Relaxed crystal structures

Cu16FeGa15Se24S8 (P1), relaxed in r2SCAN:
{"group": "P1", "cell": {"a": 12.272, "b": 12.358, "c": 11.074, "alpha": 63.35, "beta": 63.19, "gamma": 78.07}, "sites": [["Cu", "1a", 0.6177, 0.617, 0.6328], ["Cu", "1a", 0.8801, 0.1341, 0.9923], ["Cu", "1a", 0.1153, 0.8683, 0.006], ["Cu", "1a", 0.3805, 0.3851, 0.3654], ["Cu", "1a", 0.6179, 0.1184, 0.3787], ["Cu", "1a", 0.8797, 0.633, 0.7406], ["Cu", "1a", 0.1155, 0.3677, 0.7572], ["Cu", "1a", 0.3801, 0.8838, 0.1165], ["Cu", "1a", 0.6151, 0.6169, 0.1326], ["Cu", "1a", 0.8806, 0.134, 0.4912], ["Cu", "1a", 0.1155, 0.8671, 0.5074], ["Cu", "1a", 0.3815, 0.3814, 0.8679], ["Cu", "1a", 0.615, 0.1183, 0.8814], ["Cu", "1a", 0.8805, 0.6333, 0.2413], ["Cu", "1a", 0.1173, 0.3677, 0.2558], ["Cu", "1a", 0.3807, 0.884, 0.6159], ["Fe", "1a", 0.6186, 0.3803, 0.0109], ["Ga", "1a", 0.8747, 0.3747, 0.634], ["Ga", "1a", 0.1214, 0.6285, 0.3829], ["Ga", "1a", 0.3745, 0.6236, 0.0105], ["Ga", "1a", 0.6212, 0.8783, 0.758], ["Ga", "1a", 0.8746, 0.873, 0.3842], ["Ga", "1a", 0.1215, 0.1283, 0.1335], ["Ga", "1a", 0.3752, 0.1232, 0.7585], ["Ga", "1a", 0.6219, 0.3784, 0.5081], ["Ga", "1a", 0.8744, 0.3708, 0.1349], ["Ga", "1a", 0.1214, 0.6278, 0.8836], ["Ga", "1a", 0.3754, 0.6227, 0.5098], ["Ga", "1a", 0.6214, 0.8786, 0.2583], ["Ga", "1a", 0.8746, 0.8729, 0.8843], ["Ga", "1a", 0.1215, 0.129, 0.6326], ["Ga", "1a", 0.3757, 0.1234, 0.2566], ["Se", "1a", -0.0018, 0.0006, 0.6292], ["Se", "1a", 0.7476, 0.5018, 0.7579], ["Se", "1a", 0.7484, 0.2477, 0.6332], ["Se", "1a", 0.5003, 0.2508, 0.0041], ["Se", "1a", 0.2473, 0.7551, 0.1296], ["Se", "1a", 0.2488, 0.4975, 0.0076], ["Se", "1a", -0.0011, 0.5005, 0.3782], ["Se", "1a", 0.7485, 0.0043, 0.5044], ["Se", "1a", 0.748, 0.747, 0.3834], ["Se", "1a", 0.4979, 0.7507, 0.7543], ["Se", "1a", 0.2486, 0.2538, 0.8796], ["Se", "1a", 0.2479, 0.9977, 0.7578], ["Se", "1a", -0.002, 0.0008, 0.1291], ["Se", "1a", 0.7489, 0.5034, 0.2544], ["Se", "1a", 0.7473, 0.2491, 0.131], ["Se", "1a", 0.4988, 0.2509, 0.5032], ["Se", "1a", 0.2485, 0.7538, 0.6299], ["Se", "1a", 0.2478, 0.4976, 0.5086], ["Se", "1a", -0.0024, 0.5005, 0.8796], ["Se", "1a", 0.7482, 0.0042, 0.0046], ["Se", "1a", 0.7477, 0.7471, 0.8833], ["Se", "1a", 0.4981, 0.7507, 0.2544], ["Se", "1a", 0.2493, 0.2538, 0.3791], ["Se", "1a", 0.2474, 0.9967, 0.259], ["S", "1a", -0.002, 0.2509, 0.7533], ["S", "1a", 0.497, 0.5022, 0.1284], ["S", "1a", -0.002, 0.7506, 0.5035], ["S", "1a", 0.498, 0.0005, 0.8784], ["S", "1a", -0.001, 0.2507, 0.2535], ["S", "1a", 0.4989, 0.5003, 0.6291], ["S", "1a", -0.0019, 0.7506, 0.0033], ["S", "1a", 0.4983, 0.001, 0.3779]]}

Cu16Ga15MoSe24S8 (P1), relaxed in r2SCAN:
{"group": "P1", "cell": {"a": 12.303, "b": 12.359, "c": 11.07, "alpha": 63.37, "beta": 63.24, "gamma": 78.08}, "sites": [["Cu", "1a", 0.6177, 0.617, 0.6328], ["Cu", "1a", 0.8802, 0.1345, 0.9915], ["Cu", "1a", 0.1142, 0.8699, 0.0054], ["Cu", "1a", 0.3803, 0.3843, 0.3657], ["Cu", "1a", 0.6172, 0.1166, 0.3812], ["Cu", "1a", 0.8813, 0.632, 0.7416], ["Cu", "1a", 0.116, 0.367, 0.7573], ["Cu", "1a", 0.381, 0.883, 0.1166], ["Cu", "1a", 0.6169, 0.616, 0.1322], ["Cu", "1a", 0.8821, 0.1331, 0.4913], ["Cu", "1a", 0.1153, 0.8656, 0.5086], ["Cu", "1a", 0.3819, 0.3813, 0.8679], ["Cu", "1a", 0.6172, 0.1169, 0.8795], ["Cu", "1a", 0.8816, 0.6329, 0.2408], ["Cu", "1a", 0.1214, 0.3673, 0.2541], ["Cu", "1a", 0.3813, 0.8833, 0.6161], ["Mo", "1a", 0.6187, 0.3809, 0.0116], ["Ga", "1a", 0.8775, 0.3748, 0.63], ["Ga", "1a", 0.1218, 0.6286, 0.3827], ["Ga", "1a", 0.3724, 0.6268, 0.0106], ["Ga", "1a", 0.622, 0.8782, 0.7578], ["Ga", "1a", 0.875, 0.8724, 0.3844], ["Ga", "1a", 0.1225, 0.1274, 0.1339], ["Ga", "1a", 0.3758, 0.123, 0.7586], ["Ga", "1a", 0.623, 0.378, 0.5077], ["Ga", "1a", 0.8783, 0.3696, 0.136], ["Ga", "1a", 0.1223, 0.628, 0.8829], ["Ga", "1a", 0.3761, 0.6218, 0.5097], ["Ga", "1a", 0.6222, 0.8773, 0.2586], ["Ga", "1a", 0.8752, 0.8725, 0.8842], ["Ga", "1a", 0.1223, 0.1281, 0.6329], ["Ga", "1a", 0.3756, 0.1203, 0.2572], ["Se", "1a", -0.001, -0.0002, 0.6296], ["Se", "1a", 0.7501, 0.5027, 0.7553], ["Se", "1a", 0.7494, 0.2472, 0.6324], ["Se", "1a", 0.5006, 0.2493, 0.0033], ["Se", "1a", 0.2454, 0.7576, 0.1301], ["Se", "1a", 0.2502, 0.4984, 0.0061], ["Se", "1a", 0.0019, 0.5008, 0.3748], ["Se", "1a", 0.7495, 0.0041, 0.5043], ["Se", "1a", 0.7489, 0.746, 0.3836], ["Se", "1a", 0.4988, 0.7507, 0.7541], ["Se", "1a", 0.2492, 0.2536, 0.88], ["Se", "1a", 0.2489, 0.9972, 0.7579], ["Se", "1a", -0.0028, 0.0018, 0.1292], ["Se", "1a", 0.7501, 0.5028, 0.2542], ["Se", "1a", 0.7484, 0.2478, 0.1336], ["Se", "1a", 0.4992, 0.2507, 0.5034], ["Se", "1a", 0.2496, 0.7535, 0.6292], ["Se", "1a", 0.2481, 0.4971, 0.5085], ["Se", "1a", -0.0007, 0.5003, 0.8796], ["Se", "1a", 0.7486, 0.0035, 0.005], ["Se", "1a", 0.7485, 0.7469, 0.8828], ["Se", "1a", 0.4991, 0.7496, 0.2539], ["Se", "1a", 0.2509, 0.2518, 0.3797], ["Se", "1a", 0.2467, 0.9943, 0.2602], ["S", "1a", -0.0012, 0.2504, 0.7528], ["S", "1a", 0.4951, 0.5038, 0.1303], ["S", "1a", -0.0022, 0.7497, 0.5042], ["S", "1a", 0.4984, 0.0001, 0.8787], ["S", "1a", 0.0023, 0.2496, 0.2547], ["S", "1a", 0.4996, 0.4997, 0.6289], ["S", "1a", -0.0014, 0.7507, 0.0029], ["S", "1a", 0.4992, -0.0004, 0.3781]]}

Cu16CoGa15Se24S8 (P1), relaxed in r2SCAN:
{"group": "P1", "cell": {"a": 12.26, "b": 12.352, "c": 11.074, "alpha": 63.33, "beta": 63.14, "gamma": 78.07}, "sites": [["Cu", "1a", 0.6177, 0.617, 0.6328], ["Cu", "1a", 0.878, 0.1362, 0.9934], ["Cu", "1a", 0.1146, 0.8694, 0.0061], ["Cu", "1a", 0.3799, 0.3867, 0.3646], ["Cu", "1a", 0.6178, 0.1204, 0.3774], ["Cu", "1a", 0.8778, 0.6326, 0.7406], ["Cu", "1a", 0.114, 0.3689, 0.7574], ["Cu", "1a", 0.3787, 0.8843, 0.1169], ["Cu", "1a", 0.6136, 0.6176, 0.1323], ["Cu", "1a", 0.8796, 0.1348, 0.4915], ["Cu", "1a", 0.115, 0.8685, 0.5068], ["Cu", "1a", 0.3812, 0.3813, 0.8687], ["Cu", "1a", 0.6128, 0.1203, 0.8825], ["Cu", "1a", 0.8795, 0.6338, 0.2417], ["Cu", "1a", 0.1168, 0.3689, 0.2555], ["Cu", "1a", 0.3798, 0.8846, 0.6163], ["Co", "1a", 0.6178, 0.3814, 0.0105], ["Ga", "1a", 0.8718, 0.3773, 0.6357], ["Ga", "1a", 0.1202, 0.6295, 0.3827], ["Ga", "1a", 0.3756, 0.6221, 0.0125], ["Ga", "1a", 0.6201, 0.8785, 0.7583], ["Ga", "1a", 0.8735, 0.8738, 0.3844], ["Ga", "1a", 0.1204, 0.1292, 0.1338], ["Ga", "1a", 0.3746, 0.124, 0.7586], ["Ga", "1a", 0.6211, 0.3794, 0.5079], ["Ga", "1a", 0.8718, 0.3699, 0.1351], ["Ga", "1a", 0.1204, 0.6282, 0.8841], ["Ga", "1a", 0.3746, 0.6236, 0.5096], ["Ga", "1a", 0.6202, 0.8805, 0.2582], ["Ga", "1a", 0.8732, 0.8737, 0.8846], ["Ga", "1a", 0.1205, 0.1307, 0.6322], ["Ga", "1a", 0.3766, 0.1263, 0.253], ["Se", "1a", -0.0028, 0.0015, 0.6291], ["Se", "1a", 0.7452, 0.5026, 0.7597], ["Se", "1a", 0.7475, 0.2486, 0.6333], ["Se", "1a", 0.5007, 0.2533, 0.003], ["Se", "1a", 0.2467, 0.7557, 0.1292], ["Se", "1a", 0.2484, 0.4983, 0.0073], ["Se", "1a", -0.0021, 0.5012, 0.3783], ["Se", "1a", 0.7473, 0.0053, 0.5046], ["Se", "1a", 0.7468, 0.748, 0.3831], ["Se", "1a", 0.4969, 0.7509, 0.7545], ["Se", "1a", 0.2474, 0.255, 0.8794], ["Se", "1a", 0.2469, 0.9986, 0.7577], ["Se", "1a", -0.0032, 0.0018, 0.1288], ["Se", "1a", 0.748, 0.5044, 0.2539], ["Se", "1a", 0.7445, 0.2508, 0.1304], ["Se", "1a", 0.4976, 0.2519, 0.503], ["Se", "1a", 0.2475, 0.7548, 0.6299], ["Se", "1a", 0.2466, 0.4984, 0.5088], ["Se", "1a", -0.0037, 0.5016, 0.8798], ["Se", "1a", 0.7473, 0.0058, 0.004], ["Se", "1a", 0.747, 0.7474, 0.8834], ["Se", "1a", 0.4975, 0.7519, 0.2539], ["Se", "1a", 0.2488, 0.2549, 0.3787], ["Se", "1a", 0.2467, 0.9979, 0.2588], ["S", "1a", -0.0034, 0.2518, 0.7537], ["S", "1a", 0.4979, 0.5013, 0.1279], ["S", "1a", -0.003, 0.7516, 0.5039], ["S", "1a", 0.4973, 0.0012, 0.8787], ["S", "1a", -0.0019, 0.2518, 0.2535], ["S", "1a", 0.4976, 0.5012, 0.6295], ["S", "1a", -0.0029, 0.7516, 0.0036], ["S", "1a", 0.497, 0.0025, 0.3781]]}

Cu16Ga15OsSe24S8 (P1), relaxed in r2SCAN:
{"group": "P1", "cell": {"a": 12.288, "b": 12.358, "c": 11.021, "alpha": 63.52, "beta": 63.32, "gamma": 78.42}, "sites": [["Cu", "1a", 0.6177, 0.617, 0.6328], ["Cu", "1a", 0.8826, 0.1302, 0.9888], ["Cu", "1a", 0.1121, 0.8711, 0.0029], ["Cu", "1a", 0.3809, 0.3861, 0.3611], ["Cu", "1a", 0.6188, 0.1201, 0.3738], ["Cu", "1a", 0.8758, 0.631, 0.7414], ["Cu", "1a", 0.1164, 0.3681, 0.7556], ["Cu", "1a", 0.3796, 0.8843, 0.1158], ["Cu", "1a", 0.6145, 0.6151, 0.1301], ["Cu", "1a", 0.8798, 0.1347, 0.4908], ["Cu", "1a", 0.1147, 0.8675, 0.5054], ["Cu", "1a", 0.3821, 0.3812, 0.8693], ["Cu", "1a", 0.6132, 0.121, 0.8824], ["Cu", "1a", 0.8789, 0.6328, 0.2395], ["Cu", "1a", 0.1157, 0.3696, 0.2548], ["Cu", "1a", 0.3794, 0.8848, 0.6141], ["Os", "1a", 0.6137, 0.3859, 0.0215], ["Ga", "1a", 0.8728, 0.375, 0.6369], ["Ga", "1a", 0.119, 0.6293, 0.3825], ["Ga", "1a", 0.3664, 0.6314, 0.0076], ["Ga", "1a", 0.6194, 0.8806, 0.7565], ["Ga", "1a", 0.8733, 0.8728, 0.3844], ["Ga", "1a", 0.1213, 0.1291, 0.1328], ["Ga", "1a", 0.375, 0.1245, 0.7562], ["Ga", "1a", 0.6216, 0.3792, 0.5063], ["Ga", "1a", 0.8746, 0.3684, 0.1312], ["Ga", "1a", 0.1196, 0.6286, 0.8813], ["Ga", "1a", 0.3749, 0.6226, 0.5085], ["Ga", "1a", 0.6204, 0.8783, 0.2577], ["Ga", "1a", 0.8736, 0.8731, 0.8822], ["Ga", "1a", 0.1213, 0.1297, 0.6302], ["Ga", "1a", 0.3767, 0.1253, 0.2534], ["Se", "1a", -0.0024, 0.0011, 0.627], ["Se", "1a", 0.7403, 0.4995, 0.7668], ["Se", "1a", 0.7474, 0.2486, 0.6323], ["Se", "1a", 0.505, 0.2573, 0.0012], ["Se", "1a", 0.2416, 0.7605, 0.1297], ["Se", "1a", 0.2467, 0.4994, 0.0055], ["Se", "1a", -0.004, 0.5012, 0.3787], ["Se", "1a", 0.7475, 0.0057, 0.5021], ["Se", "1a", 0.747, 0.7462, 0.3829], ["Se", "1a", 0.4966, 0.7524, 0.7518], ["Se", "1a", 0.2496, 0.2551, 0.8784], ["Se", "1a", 0.2474, 0.9988, 0.7557], ["Se", "1a", -0.0028, 0.0012, 0.1293], ["Se", "1a", 0.7486, 0.5022, 0.2507], ["Se", "1a", 0.7483, 0.2455, 0.1239], ["Se", "1a", 0.4988, 0.2519, 0.4997], ["Se", "1a", 0.2479, 0.7543, 0.6273], ["Se", "1a", 0.2473, 0.4982, 0.5057], ["Se", "1a", -0.0031, 0.5011, 0.8763], ["Se", "1a", 0.7472, 0.0037, 0.0031], ["Se", "1a", 0.7459, 0.7484, 0.8808], ["Se", "1a", 0.4979, 0.7501, 0.2519], ["Se", "1a", 0.2485, 0.2548, 0.3766], ["Se", "1a", 0.2476, 0.9982, 0.2571], ["S", "1a", -0.0011, 0.2506, 0.7519], ["S", "1a", 0.488, 0.5105, 0.126], ["S", "1a", -0.0048, 0.7499, 0.5052], ["S", "1a", 0.4971, 0.0029, 0.8775], ["S", "1a", -0.0016, 0.2513, 0.2523], ["S", "1a", 0.4982, 0.5007, 0.6279], ["S", "1a", -0.0036, 0.7512, 0.0015], ["S", "1a", 0.4977, 0.0015, 0.3761]]}

Cu16Ga15CrSe24S8 (P1), relaxed in r2SCAN:
{"group": "P1", "cell": {"a": 12.295, "b": 12.363, "c": 11.033, "alpha": 63.48, "beta": 63.31, "gamma": 78.46}, "sites": [["Cu", "1a", 0.6177, 0.617, 0.6328], ["Cu", "1a", 0.8848, 0.1293, 0.9876], ["Cu", "1a", 0.1133, 0.8702, 0.002], ["Cu", "1a", 0.3803, 0.3864, 0.3626], ["Cu", "1a", 0.6186, 0.121, 0.3739], ["Cu", "1a", 0.8766, 0.6317, 0.7409], ["Cu", "1a", 0.1159, 0.3684, 0.7559], ["Cu", "1a", 0.38, 0.8845, 0.1155], ["Cu", "1a", 0.6146, 0.6157, 0.1304], ["Cu", "1a", 0.8798, 0.1346, 0.4903], ["Cu", "1a", 0.1153, 0.8682, 0.5049], ["Cu", "1a", 0.3818, 0.3817, 0.8687], ["Cu", "1a", 0.6131, 0.1209, 0.8823], ["Cu", "1a", 0.8789, 0.6333, 0.2404], ["Cu", "1a", 0.1164, 0.37, 0.2547], ["Cu", "1a", 0.3799, 0.8855, 0.6135], ["Cr", "1a", 0.6169, 0.3841, 0.024], ["Ga", "1a", 0.8731, 0.3744, 0.6358], ["Ga", "1a", 0.1194, 0.6297, 0.3823], ["Ga", "1a", 0.3669, 0.6315, 0.0071], ["Ga", "1a", 0.6198, 0.8804, 0.7563], ["Ga", "1a", 0.8739, 0.8732, 0.3838], ["Ga", "1a", 0.1216, 0.1291, 0.1323], ["Ga", "1a", 0.3749, 0.1246, 0.7564], ["Ga", "1a", 0.6212, 0.3796, 0.5067], ["Ga", "1a", 0.8752, 0.3692, 0.133], ["Ga", "1a", 0.1197, 0.629, 0.8812], ["Ga", "1a", 0.3748, 0.6233, 0.5082], ["Ga", "1a", 0.621, 0.8793, 0.2569], ["Ga", "1a", 0.8738, 0.8731, 0.8823], ["Ga", "1a", 0.1213, 0.13, 0.6298], ["Ga", "1a", 0.3768, 0.1255, 0.2534], ["Se", "1a", -0.0023, 0.0013, 0.6269], ["Se", "1a", 0.7439, 0.5001, 0.7613], ["Se", "1a", 0.7474, 0.2485, 0.6317], ["Se", "1a", 0.5026, 0.2552, 0.0023], ["Se", "1a", 0.2425, 0.7601, 0.129], ["Se", "1a", 0.2467, 0.4999, 0.0052], ["Se", "1a", -0.0035, 0.5012, 0.3785], ["Se", "1a", 0.7477, 0.0055, 0.5021], ["Se", "1a", 0.747, 0.7472, 0.3824], ["Se", "1a", 0.4968, 0.7528, 0.7513], ["Se", "1a", 0.2491, 0.2553, 0.8779], ["Se", "1a", 0.2475, 0.9992, 0.755], ["Se", "1a", -0.0009, -0.0001, 0.1288], ["Se", "1a", 0.7484, 0.5028, 0.2513], ["Se", "1a", 0.7544, 0.2435, 0.1258], ["Se", "1a", 0.4986, 0.2524, 0.4998], ["Se", "1a", 0.248, 0.7549, 0.6273], ["Se", "1a", 0.2466, 0.4988, 0.5066], ["Se", "1a", -0.0032, 0.501, 0.8773], ["Se", "1a", 0.748, 0.0041, 0.0022], ["Se", "1a", 0.7462, 0.7483, 0.8808], ["Se", "1a", 0.4981, 0.751, 0.252], ["Se", "1a", 0.249, 0.255, 0.3764], ["Se", "1a", 0.2481, 0.9986, 0.2567], ["S", "1a", -0.001, 0.2511, 0.7509], ["S", "1a", 0.4861, 0.5126, 0.1266], ["S", "1a", -0.004, 0.7506, 0.5044], ["S", "1a", 0.4974, 0.0027, 0.8769], ["S", "1a", -0.0007, 0.2514, 0.2523], ["S", "1a", 0.4979, 0.5013, 0.6277], ["S", "1a", -0.0035, 0.751, 0.0016], ["S", "1a", 0.4982, 0.0022, 0.3754]]}

Cu16MnGa15Se24S8 (P1), relaxed in r2SCAN:
{"group": "P1", "cell": {"a": 12.285, "b": 12.373, "c": 11.087, "alpha": 63.32, "beta": 63.19, "gamma": 78.1}, "sites": [["Cu", "1a", 0.6177, 0.617, 0.6328], ["Cu", "1a", 0.881, 0.1343, 0.993], ["Cu", "1a", 0.1147, 0.8692, 0.0071], ["Cu", "1a", 0.378, 0.3852, 0.3708], ["Cu", "1a", 0.6177, 0.1188, 0.3818], ["Cu", "1a", 0.8805, 0.6335, 0.7419], ["Cu", "1a", 0.1136, 0.368, 0.76], ["Cu", "1a", 0.3795, 0.884, 0.1187], ["Cu", "1a", 0.6153, 0.6195, 0.1347], ["Cu", "1a", 0.8803, 0.1342, 0.4932], ["Cu", "1a", 0.1154, 0.8676, 0.5096], ["Cu", "1a", 0.3803, 0.3815, 0.8691], ["Cu", "1a", 0.6146, 0.1172, 0.8828], ["Cu", "1a", 0.88, 0.6335, 0.2434], ["Cu", "1a", 0.1192, 0.3683, 0.2564], ["Cu", "1a", 0.3809, 0.8841, 0.6179], ["Mn", "1a", 0.6176, 0.3816, 0.0137], ["Ga", "1a", 0.8746, 0.3764, 0.634], ["Ga", "1a", 0.1208, 0.6293, 0.3844], ["Ga", "1a", 0.374, 0.6244, 0.0141], ["Ga", "1a", 0.6211, 0.8769, 0.7603], ["Ga", "1a", 0.8743, 0.8733, 0.3861], ["Ga", "1a", 0.1212, 0.1283, 0.1358], ["Ga", "1a", 0.375, 0.123, 0.7607], ["Ga", "1a", 0.6216, 0.3788, 0.5098], ["Ga", "1a", 0.8744, 0.3692, 0.1386], ["Ga", "1a", 0.1212, 0.6277, 0.8859], ["Ga", "1a", 0.3749, 0.6236, 0.5114], ["Ga", "1a", 0.6212, 0.8809, 0.2596], ["Ga", "1a", 0.8742, 0.8731, 0.8863], ["Ga", "1a", 0.1215, 0.1297, 0.6337], ["Ga", "1a", 0.3759, 0.1238, 0.2565], ["Se", "1a", -0.0021, 0.0009, 0.631], ["Se", "1a", 0.7512, 0.5056, 0.7521], ["Se", "1a", 0.7482, 0.248, 0.6347], ["Se", "1a", 0.4971, 0.2477, 0.0049], ["Se", "1a", 0.2459, 0.7568, 0.1311], ["Se", "1a", 0.2497, 0.4983, 0.0084], ["Se", "1a", 0.0002, 0.501, 0.3777], ["Se", "1a", 0.7483, 0.0037, 0.5075], ["Se", "1a", 0.7477, 0.7484, 0.3838], ["Se", "1a", 0.4978, 0.7498, 0.7562], ["Se", "1a", 0.2471, 0.2538, 0.8811], ["Se", "1a", 0.2477, 0.9979, 0.7592], ["Se", "1a", -0.0018, 0.0007, 0.1308], ["Se", "1a", 0.7487, 0.5036, 0.2561], ["Se", "1a", 0.751, 0.2456, 0.136], ["Se", "1a", 0.4981, 0.2512, 0.5053], ["Se", "1a", 0.2481, 0.7544, 0.6321], ["Se", "1a", 0.2458, 0.4987, 0.5123], ["Se", "1a", -0.003, 0.5007, 0.8827], ["Se", "1a", 0.7484, 0.0053, 0.0051], ["Se", "1a", 0.7481, 0.7466, 0.8854], ["Se", "1a", 0.4979, 0.7526, 0.2564], ["Se", "1a", 0.25, 0.2537, 0.3806], ["Se", "1a", 0.2466, 0.9962, 0.2616], ["S", "1a", -0.0023, 0.2513, 0.754], ["S", "1a", 0.4922, 0.5069, 0.1355], ["S", "1a", -0.0018, 0.7517, 0.5048], ["S", "1a", 0.4979, -0.0007, 0.8799], ["S", "1a", 0.0004, 0.2508, 0.2561], ["S", "1a", 0.498, 0.5006, 0.6308], ["S", "1a", -0.0023, 0.7509, 0.0052], ["S", "1a", 0.4979, 0.0023, 0.3799]]}

Cu16Ga15WSe24S8 (P1), relaxed in r2SCAN:
{"group": "P1", "cell": {"a": 12.305, "b": 12.359, "c": 11.073, "alpha": 63.38, "beta": 63.23, "gamma": 78.07}, "sites": [["Cu", "1a", 0.6177, 0.617, 0.6328], ["Cu", "1a", 0.8805, 0.1339, 0.9921], ["Cu", "1a", 0.1146, 0.8693, 0.0063], ["Cu", "1a", 0.3816, 0.383, 0.3662], ["Cu", "1a", 0.6171, 0.1147, 0.3835], ["Cu", "1a", 0.882, 0.6312, 0.7428], ["Cu", "1a", 0.1171, 0.3662, 0.7576], ["Cu", "1a", 0.3818, 0.8821, 0.1173], ["Cu", "1a", 0.6182, 0.615, 0.1328], ["Cu", "1a", 0.883, 0.1322, 0.4921], ["Cu", "1a", 0.1157, 0.8644, 0.5096], ["Cu", "1a", 0.3825, 0.3809, 0.8681], ["Cu", "1a", 0.6185, 0.1157, 0.8795], ["Cu", "1a", 0.8826, 0.6321, 0.2412], ["Cu", "1a", 0.1225, 0.3664, 0.2547], ["Cu", "1a", 0.3819, 0.8824, 0.6169], ["W", "1a", 0.6199, 0.3795, 0.0116], ["Ga", "1a", 0.8785, 0.3742, 0.6304], ["Ga", "1a", 0.1226, 0.6278, 0.3833], ["Ga", "1a", 0.3731, 0.626, 0.0115], ["Ga", "1a", 0.6227, 0.8774, 0.7585], ["Ga", "1a", 0.8757, 0.8715, 0.3851], ["Ga", "1a", 0.1232, 0.1263, 0.1347], ["Ga", "1a", 0.3765, 0.122, 0.7594], ["Ga", "1a", 0.6239, 0.3771, 0.5082], ["Ga", "1a", 0.8795, 0.3686, 0.1367], ["Ga", "1a", 0.1231, 0.6271, 0.8834], ["Ga", "1a", 0.3768, 0.6209, 0.5102], ["Ga", "1a", 0.6228, 0.8762, 0.2594], ["Ga", "1a", 0.876, 0.8716, 0.8849], ["Ga", "1a", 0.123, 0.1273, 0.6339], ["Ga", "1a", 0.3758, 0.119, 0.2583], ["Se", "1a", -0.0002, -0.0011, 0.6303], ["Se", "1a", 0.7496, 0.5019, 0.7569], ["Se", "1a", 0.7503, 0.2464, 0.633], ["Se", "1a", 0.502, 0.2489, 0.0036], ["Se", "1a", 0.2459, 0.7569, 0.1309], ["Se", "1a", 0.2509, 0.4975, 0.0066], ["Se", "1a", 0.003, 0.5001, 0.375], ["Se", "1a", 0.7504, 0.0033, 0.5051], ["Se", "1a", 0.7497, 0.7451, 0.3841], ["Se", "1a", 0.4994, 0.75, 0.7549], ["Se", "1a", 0.2501, 0.2526, 0.8808], ["Se", "1a", 0.2496, 0.9963, 0.7587], ["Se", "1a", -0.0025, 0.0013, 0.13], ["Se", "1a", 0.7511, 0.5018, 0.2549], ["Se", "1a", 0.7476, 0.2471, 0.1349], ["Se", "1a", 0.5, 0.2496, 0.5043], ["Se", "1a", 0.2503, 0.7525, 0.6298], ["Se", "1a", 0.2493, 0.4962, 0.5085], ["Se", "1a", 0.0001, 0.4993, 0.88], ["Se", "1a", 0.7492, 0.0025, 0.0058], ["Se", "1a", 0.7491, 0.7462, 0.8836], ["Se", "1a", 0.4998, 0.7485, 0.2545], ["Se", "1a", 0.2516, 0.2509, 0.3806], ["Se", "1a", 0.2471, 0.9929, 0.2611], ["S", "1a", -0.0005, 0.2496, 0.7537], ["S", "1a", 0.4976, 0.5016, 0.1298], ["S", "1a", -0.0018, 0.7485, 0.5053], ["S", "1a", 0.4991, -0.0008, 0.8795], ["S", "1a", 0.0034, 0.2485, 0.2557], ["S", "1a", 0.5004, 0.4989, 0.6293], ["S", "1a", -0.0006, 0.7499, 0.0035], ["S", "1a", 0.4997, -0.0016, 0.3789]]}

Cu16NiGa15Se24S8 (P1), relaxed in r2SCAN:
{"group": "P1", "cell": {"a": 12.26, "b": 12.341, "c": 11.056, "alpha": 63.36, "beta": 63.2, "gamma": 78.09}, "sites": [["Cu", "1a", 0.6177, 0.617, 0.6328], ["Cu", "1a", 0.8772, 0.136, 0.9926], ["Cu", "1a", 0.1135, 0.87, 0.0046], ["Cu", "1a", 0.3789, 0.3881, 0.3624], ["Cu", "1a", 0.618, 0.122, 0.3734], ["Cu", "1a", 0.8758, 0.6328, 0.7389], ["Cu", "1a", 0.1134, 0.3693, 0.7561], ["Cu", "1a", 0.3775, 0.8851, 0.1155], ["Cu", "1a", 0.612, 0.6175, 0.1311], ["Cu", "1a", 0.8788, 0.1354, 0.4899], ["Cu", "1a", 0.1141, 0.8689, 0.5052], ["Cu", "1a", 0.3809, 0.3812, 0.868], ["Cu", "1a", 0.6118, 0.1217, 0.8814], ["Cu", "1a", 0.8787, 0.6344, 0.2397], ["Cu", "1a", 0.1148, 0.3693, 0.2543], ["Cu", "1a", 0.3791, 0.8855, 0.6143], ["Ni", "1a", 0.6155, 0.383, 0.0109], ["Ga", "1a", 0.8708, 0.3774, 0.6353], ["Ga", "1a", 0.1192, 0.6299, 0.3813], ["Ga", "1a", 0.3743, 0.623, 0.0104], ["Ga", "1a", 0.619, 0.8799, 0.7566], ["Ga", "1a", 0.8724, 0.8743, 0.3832], ["Ga", "1a", 0.1197, 0.1301, 0.1324], ["Ga", "1a", 0.3738, 0.1248, 0.7567], ["Ga", "1a", 0.6204, 0.38, 0.5063], ["Ga", "1a", 0.8708, 0.3708, 0.1322], ["Ga", "1a", 0.1196, 0.6289, 0.8823], ["Ga", "1a", 0.374, 0.6238, 0.5084], ["Ga", "1a", 0.6195, 0.8802, 0.2571], ["Ga", "1a", 0.8726, 0.8742, 0.8827], ["Ga", "1a", 0.1198, 0.131, 0.6306], ["Ga", "1a", 0.3763, 0.1275, 0.2512], ["Se", "1a", -0.0035, 0.0021, 0.6274], ["Se", "1a", 0.7425, 0.5007, 0.7627], ["Se", "1a", 0.7467, 0.2493, 0.6319], ["Se", "1a", 0.502, 0.256, 0.001], ["Se", "1a", 0.2456, 0.7562, 0.1279], ["Se", "1a", 0.2472, 0.4987, 0.0062], ["Se", "1a", -0.0038, 0.5016, 0.3779], ["Se", "1a", 0.7462, 0.0064, 0.5026], ["Se", "1a", 0.746, 0.7478, 0.3824], ["Se", "1a", 0.496, 0.7518, 0.7531], ["Se", "1a", 0.2471, 0.2557, 0.8781], ["Se", "1a", 0.2462, 0.9993, 0.7562], ["Se", "1a", -0.004, 0.0025, 0.1277], ["Se", "1a", 0.747, 0.5046, 0.2521], ["Se", "1a", 0.7425, 0.2527, 0.1258], ["Se", "1a", 0.497, 0.2526, 0.5009], ["Se", "1a", 0.2468, 0.7553, 0.6282], ["Se", "1a", 0.2459, 0.4989, 0.5073], ["Se", "1a", -0.0045, 0.5025, 0.8776], ["Se", "1a", 0.7462, 0.0059, 0.003], ["Se", "1a", 0.7457, 0.7483, 0.8816], ["Se", "1a", 0.4963, 0.752, 0.2524], ["Se", "1a", 0.2475, 0.2557, 0.3771], ["Se", "1a", 0.2463, 0.9991, 0.2572], ["S", "1a", -0.004, 0.2521, 0.7525], ["S", "1a", 0.497, 0.5011, 0.1262], ["S", "1a", -0.0042, 0.7519, 0.5027], ["S", "1a", 0.4962, 0.0024, 0.8775], ["S", "1a", -0.0037, 0.2526, 0.2516], ["S", "1a", 0.4973, 0.5017, 0.6281], ["S", "1a", -0.0038, 0.7522, 0.0019], ["S", "1a", 0.4965, 0.003, 0.3761]]}
